Relaxed crystal structures

Zn4Ta2O9 (C2/c), relaxed in r2SCAN:
{"group": "C2/c", "cell": {"a": 9.888, "b": 8.971, "c": 16.037, "beta": 97.95}, "sites": [["Zn", "8f", -0.0013, 0.0884, 0.0788], ["Ta", "4e", 0, 0.9076, 0.25], ["Ta", "8f", -0.0007, 0.7197, 0.0773], ["Ta", "4e", 0, 0.2759, 0.25], ["Zn", "8f", 0.1944, 0.4032, 0.1013], ["Zn", "8f", 0.1979, 0.3967, 0.4305], ["Zn", "8f", 0.1923, 0.4066, 0.769], ["O", "8f", 0.1103, 0.2512, 0.0276], ["O", "8f", 0.0993, 0.2421, 0.3628], ["O", "8f", 0.1059, 0.2451, 0.6997], ["O", "8f", 0.11, 0.0795, 0.2151], ["O", "8f", 0.1042, 0.0932, 0.5467], ["O", "8f", 0.1084, 0.103, 0.8647], ["O", "8f", 0.1288, 0.4069, 0.2119], ["O", "8f", 0.1321, 0.4106, 0.544], ["O", "8f", 0.1215, 0.4148, 0.8765]]}

Zn4Ta2O9 (Pbcn), relaxed in r2SCAN:
{"group": "Pbcn", "cell": {"a": 8.935, "b": 5.156, "c": 14.336}, "sites": [["Ta", "8d", 0.0191, -0.0012, 0.3578], ["Zn", "8d", 0.1647, 0.497, 0.1999], ["Zn", "8d", 0.337, 0.0037, 0.4984], ["O", "4c", 0, 0.2822, 0.25], ["O", "8d", 0.1675, 0.1586, 0.4267], ["O", "8d", 0.1603, 0.1744, 0.0962], ["O", "8d", 0.3563, 0.3546, 0.2504], ["O", "8d", 0.4931, 0.1702, 0.0853]]}
